Relaxed point defects in WMo2Te6 (Cm)

Each is one defect in a periodic cell, named by the atoms that it adds and removes. Nearby atoms may have rearranged, and its site needn't be the most stable one. Unless it was free, the lattice is the bulk crystal's, which may come from another functional.

One W vacancy (Mo12Te36W5, charge -4, atomic moments summing to 1.6 μB), relaxed in r2SCAN+rVV10:
53
Lattice="0 -10.6394 0 -9.215 -5.3197 -0.0016 4.0943 0 -14.2395" pbc="T T T"
W -2.046 -10.656 -14.222
Mo -5.083 -8.982 -14.228
Mo 0.96 -8.72 -14.202
Mo -1.994 -7.185 -14.238
Mo 3.92 -6.995 -14.213
W 1.016 -5.24 -14.224
Mo -1.845 -3.664 -14.229
Mo 0.944 -1.943 -14.213
Te 3.145 -1.684 -12.575
Te -3.12 -12.519 -12.535
Te 0.036 -10.651 -12.477
Te -3.119 -5.38 -12.518
Te -3.049 -8.914 -12.425
Te 2.996 -8.829 -12.404
Te -0.029 -7.02 -12.393
Te 3.031 -5.273 -12.359
Te 0.02 -3.579 -12.302
Te 1.014 -8.86 -8.955
Te -5.118 -8.848 -8.953
Te -2.052 -3.543 -8.958
Te -5.119 -12.405 -8.944
Te -2.053 -10.631 -8.929
Te -2.044 -7.081 -8.948
Te -5.123 -5.305 -8.931
Te 1.019 -5.32 -8.923
Te 1.037 -1.765 -8.944
Mo -1.024 -1.788 -7.152
Mo -4.082 -14.169 -7.141
W -4.113 -10.622 -7.142
W 2.026 -10.626 -7.143
Mo -7.153 -8.866 -7.146
Mo -1.024 -8.853 -7.132
Mo -4.088 -7.102 -7.146
Mo 2.044 -7.108 -7.143
W -1.041 -5.308 -7.144
Te -5.126 -5.31 -5.359
Te 1.02 -5.321 -5.351
Te -5.123 -12.402 -5.343
Te -2.052 -10.641 -5.347
Te -5.117 -8.857 -5.334
Te 1.016 -8.862 -5.325
Te -2.044 -7.085 -5.331
Te -2.042 -3.532 -5.336
Te 1.024 -1.77 -5.346
Te -4.062 -3.569 -1.903
Te -7.144 -8.92 -1.797
Te -4.092 -7.039 -1.814
Te -7.156 -5.379 -1.754
Te -1.06 -5.289 -1.841
Te -7.221 -12.512 -1.668
Te -4.046 -10.643 -1.706
Te -1.061 -8.874 -1.721
Te -0.94 -1.665 -1.603

One W vacancy (Mo12Te36W5, charge -2, atomic moments summing to 1.6 μB), relaxed in r2SCAN+rVV10:
53
Lattice="0 -10.6394 0 -9.215 -5.3197 -0.0016 4.0943 0 -14.2395" pbc="T T T"
W -2.043 -10.649 -14.227
Mo -5.063 -9.06 -14.227
Mo 0.945 -8.722 -14.225
Mo -1.976 -7.201 -14.228
Mo 3.92 -6.964 -14.224
W 1.022 -5.219 -14.229
Mo -1.798 -3.625 -14.225
Mo 0.84 -1.958 -14.226
Te 3.129 -1.692 -12.722
Te -3.099 -5.368 -12.573
Te -3.118 -12.505 -12.536
Te 0.025 -10.64 -12.476
Te 3.035 -8.875 -12.521
Te -3.041 -8.918 -12.411
Te 0.002 -7.012 -12.39
Te 3.014 -5.286 -12.332
Te 0.029 -3.581 -12.259
Te -5.121 -12.406 -8.927
Te -2.05 -10.633 -8.947
Te 1.025 -8.859 -8.94
Te -5.118 -8.847 -8.937
Te -2.048 -7.081 -8.926
Te -5.12 -5.306 -8.933
Te 1.022 -5.317 -8.913
Te -2.054 -3.544 -8.942
Te 1.043 -1.759 -8.931
Mo -1.023 -12.411 -7.155
Mo -4.091 -14.181 -7.133
W -4.096 -10.628 -7.146
W 2.046 -10.627 -7.134
Mo -7.16 -8.866 -7.135
Mo -1.021 -8.874 -7.139
Mo -4.102 -7.089 -7.135
Mo 2.041 -7.098 -7.13
W -1.029 -5.31 -7.134
Te -5.118 -12.397 -5.343
Te -2.048 -10.642 -5.345
Te -5.113 -8.862 -5.337
Te 1.018 -8.864 -5.327
Te -2.044 -7.091 -5.345
Te -5.126 -5.31 -5.339
Te 1.023 -5.316 -5.335
Te -2.039 -3.526 -5.345
Te 1.022 -1.765 -5.346
Te -4.07 -3.578 -1.957
Te -1.077 -5.287 -1.883
Te -7.135 -8.916 -1.804
Te -4.092 -7.013 -1.824
Te -7.214 -12.501 -1.674
Te -4.068 -10.637 -1.735
Te -1.055 -8.877 -1.69
Te -7.204 -5.36 -1.634
Te -0.966 -1.685 -1.484

One W vacancy (Mo12Te36W5, charge -3, atomic moments summing to 0.9 μB), relaxed in r2SCAN+rVV10:
53
Lattice="0 -10.6394 0 -9.215 -5.3197 -0.0016 4.0943 0 -14.2395" pbc="T T T"
W -2.048 -10.666 -14.224
Mo -5.072 -9.002 -14.23
Mo 0.945 -8.721 -14.208
Mo -1.972 -7.211 -14.238
Mo 3.912 -6.996 -14.213
W 1.01 -5.237 -14.226
Mo -1.838 -3.657 -14.225
Mo 0.92 -1.937 -14.225
Te 3.189 -1.62 -12.676
Te -3.106 -5.406 -12.552
Te -3.126 -12.523 -12.531
Te 0.031 -10.652 -12.48
Te -3.045 -8.928 -12.421
Te 2.975 -8.828 -12.415
Te -0.021 -7.016 -12.382
Te 3.023 -5.272 -12.356
Te 0.031 -3.575 -12.292
Te -2.053 -3.544 -8.951
Te -5.121 -12.403 -8.935
Te -2.053 -10.631 -8.938
Te 1.014 -8.86 -8.946
Te -5.118 -8.847 -8.949
Te -2.047 -7.085 -8.932
Te -5.12 -5.301 -8.93
Te 1.019 -5.319 -8.921
Te 1.042 -1.761 -8.938
Mo -1.021 -1.781 -7.157
Mo -4.084 -14.171 -7.135
W -4.108 -10.622 -7.143
W 2.037 -10.625 -7.138
Mo -7.155 -8.865 -7.142
Mo -1.026 -8.87 -7.13
Mo -4.099 -7.095 -7.14
Mo 2.04 -7.104 -7.138
W -1.036 -5.306 -7.139
Te 1.023 -1.768 -5.351
Te -5.123 -12.398 -5.343
Te -2.053 -10.645 -5.344
Te -5.117 -8.858 -5.333
Te 1.016 -8.862 -5.323
Te -2.046 -7.087 -5.338
Te -5.124 -5.307 -5.35
Te 1.02 -5.318 -5.345
Te -2.039 -3.528 -5.34
Te -1.07 -5.292 -1.851
Te -4.069 -3.577 -1.921
Te -7.139 -8.933 -1.803
Te -4.087 -7.035 -1.826
Te -7.228 -12.52 -1.668
Te -4.057 -10.639 -1.718
Te -1.088 -8.866 -1.728
Te -7.166 -5.403 -1.704
Te -0.914 -1.626 -1.53

One W vacancy (Mo12Te36W5, charge -1, atomic moments summing to 2.4 μB), relaxed in r2SCAN+rVV10:
53
Lattice="0 -10.6394 0 -9.215 -5.3197 -0.0016 4.0943 0 -14.2395" pbc="T T T"
W -2.038 -10.619 -14.235
Mo -5.076 -9.049 -14.234
Mo 0.904 -8.759 -14.23
Mo -1.951 -7.191 -14.236
Mo 3.933 -6.961 -14.232
W 1.043 -5.268 -14.234
Mo -1.865 -3.64 -14.234
Mo 0.873 -1.878 -14.233
Te 3.135 -1.69 -12.704
Te -3.096 -5.382 -12.556
Te -3.108 -12.485 -12.541
Te 0.003 -10.644 -12.453
Te 3.023 -8.875 -12.54
Te -3.058 -8.895 -12.421
Te 0.01 -7.031 -12.386
Te 3.024 -5.297 -12.334
Te 0.03 -3.584 -12.324
Te -5.119 -12.406 -8.917
Te -2.051 -10.633 -8.935
Te 1.026 -8.86 -8.929
Te -5.118 -8.849 -8.927
Te -2.047 -7.08 -8.916
Te -5.12 -5.309 -8.928
Te 1.023 -5.314 -8.908
Te -2.051 -3.544 -8.933
Te 1.04 -1.761 -8.922
Mo -1.026 -12.41 -7.146
W -4.094 -10.629 -7.136
W 2.049 -10.629 -7.129
Mo -7.161 -8.867 -7.128
Mo -1.021 -8.874 -7.133
Mo -4.102 -7.087 -7.129
Mo 2.041 -7.098 -7.126
W -1.026 -5.309 -7.128
Mo -4.09 -3.547 -7.129
Te -5.117 -12.402 -5.341
Te -2.046 -10.64 -5.338
Te -5.114 -8.861 -5.333
Te 1.02 -8.865 -5.325
Te -2.042 -7.09 -5.343
Te -5.124 -5.311 -5.335
Te 1.024 -5.317 -5.331
Te -2.041 -3.528 -5.338
Te 1.022 -1.764 -5.344
Te -1.067 -5.297 -1.892
Te -4.065 -3.58 -1.903
Te -4.088 -10.639 -1.772
Te -7.151 -8.892 -1.81
Te -4.08 -7.034 -1.839
Te -7.203 -12.482 -1.688
Te -1.062 -8.887 -1.669
Te -7.187 -5.376 -1.674
Te -0.958 -1.682 -1.514

One Mo vacancy (Mo11Te36W6, charge -4, atomic moments summing to 1.6 μB), relaxed in r2SCAN+rVV10:
53
Lattice="0 -10.6394 0 -9.215 -5.3197 -0.0016 4.0943 0 -14.2395" pbc="T T T"
Mo 1.01 -12.338 -14.216
W -1.831 -10.757 -14.223
Mo 0.916 -9.036 -14.204
Mo -2.047 -7.12 -14.214
W -5.079 -5.456 -14.216
W 0.965 -5.176 -14.198
Mo -1.972 -3.648 -14.229
Mo 3.925 -3.433 -14.205
Te 3.137 -8.793 -12.578
Te -3.104 -12.476 -12.522
Te -3.118 -8.987 -12.526
Te 0.035 -7.094 -12.472
Te -3.047 -5.373 -12.419
Te 3.003 -5.29 -12.409
Te -0.02 -3.484 -12.375
Te 0.024 -10.678 -12.288
Te 3.028 -1.727 -12.341
Te -2.052 -10.629 -8.968
Te -5.117 -8.855 -8.964
Te 1.041 -8.85 -8.962
Te -5.122 -5.294 -8.963
Te 1.014 -5.306 -8.96
Te -2.045 -3.536 -8.963
Te -5.116 -12.387 -8.907
Te -2.047 -7.076 -8.903
Te 1.023 -1.766 -8.892
Mo -0.998 -8.896 -7.152
W -7.144 -15.917 -7.148
Mo -1.077 -12.406 -7.144
W -4.068 -10.581 -7.143
Mo -7.145 -8.906 -7.144
Mo -4.144 -7.076 -7.14
Mo 2 -7.075 -7.14
W -1.008 -5.274 -7.133
Mo -4.07 -3.573 -7.145
Te -5.117 -12.39 -5.386
Te -2.046 -7.086 -5.374
Te 1.024 -1.766 -5.381
Te -2.042 -10.618 -5.33
Te -5.12 -8.852 -5.324
Te 1.028 -8.858 -5.325
Te -5.122 -5.303 -5.327
Te 1.015 -5.308 -5.315
Te -2.045 -3.539 -5.316
Te -4.059 -10.668 -1.904
Te -7.146 -5.379 -1.783
Te -4.085 -3.501 -1.816
Te -1.06 -1.741 -1.841
Te -7.148 -12.478 -1.736
Te -7.221 -8.979 -1.66
Te -4.047 -7.089 -1.7
Te -1.055 -5.333 -1.704
Te -0.948 -8.78 -1.573

One Mo vacancy (Mo11Te36W6, charge -2, atomic moments summing to 1.6 μB), relaxed in r2SCAN+rVV10:
53
Lattice="0 -10.6394 0 -9.215 -5.3197 -0.0016 4.0943 0 -14.2395" pbc="T T T"
Mo 0.997 -12.331 -14.225
W -1.782 -10.685 -14.221
Mo 0.828 -9.058 -14.22
Mo -2.053 -7.111 -14.221
W -5.088 -5.532 -14.219
W 0.947 -5.162 -14.222
Mo -1.915 -3.649 -14.224
Mo 3.932 -3.398 -14.219
Te 3.119 -8.803 -12.709
Te -3.08 -12.455 -12.588
Te -3.118 -8.96 -12.519
Te 0.027 -7.081 -12.482
Te 3.04 -5.33 -12.528
Te -3.047 -5.362 -12.424
Te 0.013 -3.477 -12.356
Te 3.004 -1.744 -12.313
Te 0.03 -10.677 -12.245
Te -5.114 -12.396 -8.92
Te -2.054 -10.635 -8.938
Te -5.12 -8.862 -8.937
Te 1.044 -8.853 -8.937
Te -2.045 -7.084 -8.933
Te -5.119 -5.299 -8.935
Te 1.025 -5.31 -8.933
Te -2.048 -3.537 -8.933
Te 1.027 -1.766 -8.898
Mo -1.01 -8.871 -7.151
W -7.157 -15.944 -7.133
Mo -1.037 -12.408 -7.13
W -4.089 -10.62 -7.131
Mo -7.159 -8.876 -7.128
Mo -4.106 -7.087 -7.141
Mo 2.04 -7.087 -7.13
W -1.021 -5.313 -7.137
Mo -4.09 -3.548 -7.131
Te -2.043 -7.092 -5.351
Te -5.119 -12.398 -5.348
Te -2.039 -10.618 -5.343
Te -5.116 -8.853 -5.329
Te 1.024 -8.859 -5.332
Te -5.114 -5.314 -5.333
Te 1.018 -5.316 -5.326
Te -2.042 -3.548 -5.332
Te 1.028 -1.765 -5.341
Te -4.069 -10.673 -1.961
Te -4.079 -3.479 -1.852
Te -1.085 -1.742 -1.891
Te -7.144 -5.361 -1.78
Te -7.212 -8.956 -1.68
Te -4.068 -7.078 -1.719
Te -1.05 -5.328 -1.676
Te -7.18 -12.449 -1.611
Te -0.975 -8.793 -1.48

One Mo vacancy (Mo11Te36W6, charge -3, atomic moments summing to 0.9 μB), relaxed in r2SCAN+rVV10:
53
Lattice="0 -10.6394 0 -9.215 -5.3197 -0.0016 4.0943 0 -14.2395" pbc="T T T"
Mo 1.003 -12.338 -14.22
W -1.822 -10.748 -14.219
Mo 0.892 -9.034 -14.214
Mo -2.05 -7.13 -14.217
W -5.071 -5.48 -14.221
W 0.948 -5.177 -14.204
Mo -1.947 -3.666 -14.231
Mo 3.919 -3.432 -14.205
Te 3.174 -8.739 -12.678
Te -3.094 -12.499 -12.55
Te -3.123 -8.992 -12.522
Te 0.028 -7.095 -12.473
Te -3.043 -5.383 -12.42
Te 2.983 -5.292 -12.425
Te -0.013 -3.48 -12.366
Te 0.034 -10.677 -12.277
Te 3.019 -1.727 -12.338
Te -2.052 -10.628 -8.958
Te -5.119 -8.853 -8.953
Te 1.043 -8.849 -8.952
Te -5.119 -5.292 -8.953
Te -5.114 -12.384 -8.91
Te -2.05 -7.077 -8.912
Te 1.014 -5.307 -8.947
Te -2.045 -3.536 -8.948
Te 1.025 -1.762 -8.896
Mo -1.001 -8.887 -7.155
W -7.145 -15.924 -7.142
Mo -1.062 -12.398 -7.137
W -4.073 -10.592 -7.138
Mo -7.152 -8.891 -7.139
Mo -4.135 -7.074 -7.14
Mo 2.018 -7.08 -7.135
W -1.017 -5.292 -7.13
Mo -4.08 -3.559 -7.139
Te -5.116 -12.388 -5.371
Te -2.049 -7.089 -5.365
Te 1.026 -1.762 -5.366
Te -2.04 -10.613 -5.333
Te 1.026 -8.857 -5.332
Te -5.12 -8.849 -5.326
Te -5.12 -5.302 -5.326
Te 1.015 -5.309 -5.317
Te -2.045 -3.538 -5.321
Te -4.065 -10.673 -1.924
Te -1.071 -1.745 -1.855
Te -7.138 -5.389 -1.787
Te -4.081 -3.497 -1.831
Te -7.153 -12.499 -1.693
Te -7.226 -8.989 -1.662
Te -4.058 -7.088 -1.71
Te -1.079 -5.327 -1.707
Te -0.924 -8.742 -1.505

One Mo vacancy (Mo11Te36W6, charge -1, atomic moments summing to 2.4 μB), relaxed in r2SCAN+rVV10:
53
Lattice="0 -10.6394 0 -9.215 -5.3197 -0.0016 4.0943 0 -14.2395" pbc="T T T"
Mo 1.029 -12.368 -14.23
W -1.839 -10.702 -14.231
Mo 0.847 -8.984 -14.228
Mo -2.04 -7.086 -14.229
W -5.104 -5.524 -14.229
W 0.897 -5.219 -14.227
Mo -1.891 -3.621 -14.232
Mo 3.954 -3.396 -14.225
Te 3.114 -8.808 -12.698
Te -3.081 -12.461 -12.571
Te -3.101 -8.944 -12.525
Te 3.027 -5.331 -12.545
Te 0.001 -7.088 -12.448
Te -3.064 -5.333 -12.441
Te 0.028 -3.493 -12.361
Te 0.034 -10.68 -12.301
Te 3.019 -1.759 -12.318
Te -5.115 -12.398 -8.915
Te -2.052 -10.634 -8.927
Te -5.119 -8.862 -8.924
Te 1.041 -8.854 -8.929
Te -2.047 -7.081 -8.922
Te -5.118 -5.301 -8.923
Te 1.027 -5.31 -8.922
Te -2.047 -3.534 -8.924
Te 1.028 -1.764 -8.895
W -7.161 -15.945 -7.126
Mo -1.033 -12.407 -7.124
W -4.09 -10.626 -7.125
Mo -7.161 -8.874 -7.122
Mo -1.013 -8.866 -7.142
Mo -4.102 -7.089 -7.131
Mo 2.042 -7.088 -7.124
W -1.022 -5.312 -7.13
Mo -4.089 -3.544 -7.126
Te -5.119 -12.4 -5.341
Te -2.039 -10.618 -5.337
Te -5.116 -8.857 -5.327
Te 1.022 -8.858 -5.329
Te -2.042 -7.088 -5.343
Te -5.116 -5.312 -5.332
Te 1.019 -5.316 -5.323
Te -2.042 -3.545 -5.331
Te 1.029 -1.765 -5.336
Te -4.061 -10.676 -1.918
Te -4.062 -3.497 -1.858
Te -1.07 -1.761 -1.898
Te -4.09 -7.085 -1.768
Te -7.157 -5.332 -1.78
Te -7.17 -12.457 -1.652
Te -7.196 -8.94 -1.692
Te -1.056 -5.344 -1.653
Te -0.978 -8.8 -1.51

One interstitial Te atom (Mo12Te37W6, charge -2), relaxed in r2SCAN+rVV10:
55
Lattice="0 -10.6394 0 -9.215 -5.3197 -0.0016 4.0943 0 -14.2395" pbc="T T T"
Te 0.039 -10.593 -12.559
Te 3.083 -8.836 -12.557
Te 0.073 -7.1 -12.622
Te -3.129 -5.26 -12.636
Te 0.064 -3.43 -12.624
Te 3.086 -1.704 -12.564
Te -3.037 -12.379 -12.536
Te -3.045 -8.806 -12.525
Te 3.084 -5.269 -12.522
Te -0.993 -5.3 -10.324
Te -5.136 -12.455 -8.756
Te -2.105 -10.681 -8.772
Te -5.119 -8.935 -8.8
Te 1.023 -8.922 -8.75
Te 1.368 -5.422 -8.673
Te -5.175 -5.346 -8.731
Te -2.3 -3.319 -8.685
Te 1.006 -1.803 -8.702
Te -2.229 -7.393 -8.589
W -1.009 -5.339 -7.31
Mo -4.251 -14.183 -6.882
Mo -7.084 -12.568 -6.881
Mo -1.091 -12.36 -6.93
W -4.136 -10.677 -6.917
Mo -0.993 -9.085 -6.906
Mo -7.046 -8.884 -6.934
Mo -4.317 -7.209 -6.9
W -7.187 -5.321 -6.914
Te -2.041 -7.071 -5.361
Te 0.938 -5.374 -5.326
Te -2.04 -3.68 -5.32
Te 1.006 -1.817 -5.179
Te -5.132 -12.438 -5.057
Te -2.103 -10.701 -5.077
Te -5.143 -8.95 -5.05
Te 1.006 -8.934 -5.08
Te -5.178 -5.367 -5.099
Te -7.153 -12.346 -1.879
Te -4.101 -10.591 -1.911
Te -7.156 -8.836 -1.878
Te -0.998 -8.781 -1.943
Te -4.055 -7.041 -1.902
Te -7.151 -5.278 -1.902
Te -0.987 -5.272 -1.883
Te -4.056 -3.502 -1.914
Te -0.988 -1.753 -1.929
Mo -3.028 -12.337 -0.165
W -0.034 -10.58 -0.177
Mo -3.018 -8.858 -0.163
Mo -6.116 -14.134 -0.132
W -6.127 -10.594 -0.083
Mo -6.119 -7.066 -0.116
Mo 0.019 -7.049 -0.084
W -3.027 -5.269 -0.118
Mo 0.022 -3.509 -0.083

One interstitial W atom (Mo12Te36W7, charge +4, atomic moments summing to 1.8 μB), relaxed in r2SCAN+rVV10:
55
Lattice="0 -10.6394 0 -9.215 -5.3197 -0.0016 4.0943 0 -14.2395" pbc="T T T"
Mo -5.122 -12.423 -14.207
W -2.042 -10.643 -14.171
Mo -5.11 -8.906 -14.23
Mo 1.029 -8.888 -14.2
Mo -2.031 -7.12 -14.227
W 1.029 -5.32 -14.206
Mo -2.035 -3.555 -14.167
Mo 1.008 -1.788 -14.162
Te -3.08 -12.418 -12.405
Te 0.005 -10.637 -12.382
Te 3.075 -8.868 -12.413
Te -3.094 -8.832 -12.414
Te 0.01 -7.099 -12.425
Te -3.099 -5.371 -12.443
Te 3.075 -5.33 -12.419
Te 0.006 -3.567 -12.391
Te 3.132 -1.779 -12.443
W -4.094 -7.069 -10.464
Te -2.038 -10.653 -8.982
Te 1.027 -8.863 -8.976
Te -2.036 -3.527 -8.982
Te 1.007 -1.769 -8.972
Te -5.119 -12.403 -8.941
Te -5.178 -8.952 -8.931
Te -1.935 -7.093 -8.913
Te 1.026 -5.319 -8.938
Te -5.18 -5.213 -8.917
Mo -1.031 -12.419 -7.181
W 1.995 -10.654 -7.163
W -4.057 -10.649 -7.165
Mo -1.011 -8.921 -7.174
Mo -4.107 -7.102 -7.25
Mo 2.039 -7.114 -7.155
W -1.031 -5.271 -7.164
Mo -4.054 -3.531 -7.172
Mo 2.023 -3.524 -7.164
Te -5.109 -12.409 -5.364
Te -5.105 -8.846 -5.395
Te -2.062 -7.095 -5.418
Te -5.121 -5.333 -5.411
Te 1.018 -5.317 -5.36
Te -2.039 -10.648 -5.347
Te 1.016 -8.876 -5.341
Te -2.043 -3.532 -5.342
Te 1.008 -1.771 -5.348
Te -7.148 -8.893 -1.774
Te -1.031 -8.852 -1.786
Te -4.074 -7.096 -1.767
Te -7.15 -5.31 -1.759
Te -1.026 -5.336 -1.782
Te -7.139 -12.412 -1.733
Te -4.103 -10.663 -1.738
Te -4.1 -3.534 -1.744
Te -1.04 -1.781 -1.747
W -0.014 -10.615 0

One interstitial W atom (Mo12Te36W7, charge +2), relaxed in r2SCAN+rVV10:
55
Lattice="0 -10.6394 0 -9.215 -5.3197 -0.0016 4.0943 0 -14.2395" pbc="T T T"
W -2.044 -10.637 -14.238
Mo -2.052 -7.108 -14.236
W 1.032 -5.325 -14.234
Mo -2.041 -3.564 -14.235
Mo 1.019 -1.784 -14.232
Te -3.067 -12.415 -12.461
Te 3.076 -8.871 -12.469
Te 0.004 -7.099 -12.454
Te 3.078 -1.78 -12.456
Te 0 -10.643 -12.448
Te -3.07 -8.873 -12.44
Te -3.071 -5.329 -12.447
Te 3.076 -5.323 -12.447
Te 0.003 -3.556 -12.437
Te -5.158 -12.481 -9.136
Te 1.149 -8.863 -9.095
Te -5.181 -5.201 -9.088
Te -2.021 -10.676 -8.952
Te 1.031 -1.752 -8.974
Te -5.171 -8.85 -8.949
Te -2.031 -7.055 -8.941
Te 1.035 -5.331 -8.924
Te -2.064 -3.536 -8.943
Mo -4.165 -14.144 -7.157
Mo -7.092 -12.477 -7.157
W -4.318 -11.019 -7.153
W 2.055 -10.615 -7.158
Mo -0.599 -8.879 -7.158
Mo -4.313 -6.729 -7.157
W -1.016 -5.283 -7.158
Mo 2.001 -3.522 -7.154
Mo -0.992 -1.806 -7.156
W -3.078 -8.883 -7.149
Te -2.02 -10.684 -5.352
Te -5.175 -8.853 -5.355
Te -2.03 -7.052 -5.37
Te 1.034 -5.335 -5.383
Te -2.066 -3.541 -5.368
Te 1.03 -1.75 -5.335
Te -5.162 -12.487 -5.174
Te 1.146 -8.868 -5.217
Te -5.187 -5.203 -5.225
Te -7.161 -12.41 -1.775
Te -4.092 -10.644 -1.788
Te -7.163 -8.87 -1.795
Te -1.02 -8.87 -1.795
Te -4.09 -7.092 -1.782
Te -7.163 -5.329 -1.783
Te -1.022 -5.319 -1.794
Te -4.085 -3.553 -1.779
Te -1.021 -1.778 -1.782
Mo -9.205 -8.882 -0.002
Mo -3.067 -8.879 -0.003
Mo -0.004 -7.097 -0.004
W -9.209 -5.326 -0.004

One interstitial W atom (Mo12Te36W7, charge +3, atomic moments summing to 2.7 μB), relaxed in r2SCAN+rVV10:
55
Lattice="0 -10.6394 0 -9.215 -5.3197 -0.0016 4.0943 0 -14.2395" pbc="T T T"
Mo -5.117 -12.427 -14.227
W -2.04 -10.648 -14.191
Mo 1.031 -8.891 -14.221
W 1.027 -5.32 -14.224
Mo -2.032 -3.556 -14.188
Mo 1.007 -1.791 -14.185
Te -3.096 -5.369 -12.466
Te 3.129 -1.781 -12.467
Te -3.075 -12.421 -12.419
Te 0.007 -10.641 -12.4
Te 3.075 -8.87 -12.433
Te -3.091 -8.836 -12.44
Te 0.011 -7.103 -12.444
Te 3.074 -5.335 -12.439
Te 0.007 -3.566 -12.405
W -4.099 -7.078 -10.502
Te -2.041 -10.648 -8.955
Te -2.039 -3.523 -8.959
Te -5.113 -12.402 -8.915
Te -5.194 -8.974 -8.94
Te 1.022 -8.864 -8.944
Te -1.926 -7.085 -8.919
Te 1.017 -5.31 -8.909
Te -5.179 -5.206 -8.917
Te 1.008 -1.767 -8.95
Mo -1.029 -12.416 -7.154
Mo -4.106 -7.105 -7.235
W 1.996 -10.656 -7.139
W -4.056 -10.642 -7.133
Mo -1.017 -8.913 -7.144
Mo 2.039 -7.111 -7.136
W -1.043 -5.264 -7.133
Mo -4.047 -3.53 -7.14
Mo 2.023 -3.515 -7.131
Te -5.101 -8.834 -5.377
Te -2.078 -7.091 -5.399
Te -5.115 -5.341 -5.398
Te -5.11 -12.406 -5.345
Te -2.039 -10.644 -5.325
Te 1.016 -8.872 -5.325
Te 1.015 -5.313 -5.343
Te -2.043 -3.527 -5.314
Te 1.009 -1.766 -5.324
Te -7.137 -12.415 -1.752
Te -4.101 -10.665 -1.756
Te -7.148 -8.897 -1.791
Te -1.029 -8.854 -1.802
Te -4.071 -7.098 -1.783
Te -7.148 -5.311 -1.78
Te -1.026 -5.341 -1.796
Te -4.097 -3.539 -1.763
Te -1.038 -1.783 -1.767
W -0.011 -10.619 -0.021
Mo -9.205 -8.908 -0.01
Mo -6.125 -7.12 -0.009

One interstitial W atom (Mo12Te36W7, charge +1, atomic moments summing to 0.9 μB), relaxed in r2SCAN+rVV10:
55
Lattice="0 -10.6394 0 -9.215 -5.3197 -0.0016 4.0943 0 -14.2395" pbc="T T T"
Mo 1.02 -1.783 -14.238
Te -3.067 -12.415 -12.464
Te 0 -10.644 -12.452
Te 3.075 -8.872 -12.471
Te 0.004 -7.096 -12.456
Te 3.076 -5.323 -12.453
Te 3.078 -1.781 -12.46
Te -3.07 -8.872 -12.444
Te -3.07 -5.327 -12.45
Te 0.004 -3.553 -12.441
Te -5.171 -12.502 -9.122
Te 1.145 -8.854 -9.093
Te -5.17 -5.214 -9.093
Te -2.025 -10.68 -8.944
Te -5.17 -8.864 -8.938
Te -2.027 -7.05 -8.916
Te 1.035 -5.322 -8.925
Te -2.067 -3.53 -8.935
Te 1.046 -1.728 -8.948
W -7.119 -15.875 -7.155
Mo -4.189 -14.179 -7.153
Mo -7.114 -12.487 -7.153
W -4.321 -11.036 -7.151
Mo -0.6 -8.89 -7.152
Mo -4.321 -6.743 -7.152
W -1.008 -5.269 -7.152
Mo -0.985 -1.801 -7.152
W -3.082 -8.898 -7.148
Mo 2.002 -3.519 -7.15
Te -2.027 -10.687 -5.356
Te -5.173 -8.868 -5.361
Te -2.026 -7.049 -5.384
Te 1.035 -5.326 -5.372
Te -2.07 -3.533 -5.366
Te 1.045 -1.728 -5.35
Te -5.174 -12.506 -5.18
Te 1.143 -8.858 -5.21
Te -5.174 -5.214 -5.212
Te -7.161 -12.41 -1.78
Te -4.092 -10.642 -1.793
Te -7.162 -8.868 -1.801
Te -1.022 -8.871 -1.798
Te -4.09 -7.093 -1.786
Te -7.163 -5.328 -1.786
Te -1.023 -5.321 -1.8
Te -4.086 -3.552 -1.785
Te -1.021 -1.777 -1.788
W -6.139 -10.636 -0.004
Mo -9.205 -8.881 -0.008
Mo -3.068 -8.878 -0.006
Mo -6.146 -7.107 0
Mo -0.005 -7.098 -0.009
W -9.21 -5.326 -0.007
W -3.064 -5.323 0.001
Mo -6.134 -3.562 -0.001

One interstitial Mo atom (Mo13Te36W6, charge +4, atomic moments summing to 1.8 μB), relaxed in r2SCAN+rVV10:
55
Lattice="0 -10.6394 0 -9.215 -5.3197 -0.0016 4.0943 0 -14.2395" pbc="T T T"
Mo -5.104 -12.391 -14.198
W -2.023 -10.672 -14.206
Mo 0.995 -8.869 -14.194
Mo -2.027 -7.049 -14.204
W -5.102 -5.341 -14.199
W 1.032 -5.317 -14.207
Mo -2.046 -3.542 -14.203
Mo 4.061 -3.544 -14.202
Mo 1.019 -1.77 -14.203
Te -3.064 -8.848 -12.481
Te -3.056 -12.415 -12.411
Te 0.004 -10.649 -12.398
Te 3.073 -8.866 -12.43
Te 0.009 -7.067 -12.417
Te -3.057 -5.297 -12.412
Te 3.06 -5.31 -12.412
Te 0.003 -3.543 -12.417
Te 3.057 -1.768 -12.407
Mo -3.067 -8.871 -9.809
Te -5.137 -12.445 -8.971
Te 1.052 -8.865 -8.986
Te -1.898 -6.842 -8.95
Te -5.13 -5.3 -8.983
Te 1.026 -1.771 -8.962
Te -1.918 -10.906 -8.915
Te -5.411 -8.89 -8.931
Te 1.023 -5.315 -8.937
Te -2.043 -3.545 -8.946
Mo -1.043 -8.872 -7.264
Mo -4.085 -7.124 -7.269
W -4.098 -10.64 -7.236
Mo 2.032 -7.097 -7.157
Mo -4.081 -3.563 -7.159
W 2.037 -0.017 -7.166
W -0.974 -5.228 -7.099
Mo 1.932 -3.54 -7.104
Mo -0.956 -1.883 -7.103
Te -5.105 -12.393 -5.391
Te -2.05 -10.63 -5.417
Te -5.109 -8.861 -5.414
Te 0.982 -8.877 -5.395
Te -2.058 -7.11 -5.425
Te -5.107 -5.364 -5.404
Te 1.04 -5.344 -5.275
Te -2.075 -3.546 -5.269
Te 1.042 -1.743 -5.267
Te -7.158 -12.405 -1.768
Te -4.088 -10.636 -1.774
Te -4.084 -7.081 -1.765
Te -7.16 -5.302 -1.771
Te -1.02 -5.315 -1.769
Te -4.093 -3.539 -1.765
Te -1.025 -1.76 -1.764
Te -7.157 -8.856 -1.728
Te -1.022 -8.863 -1.732
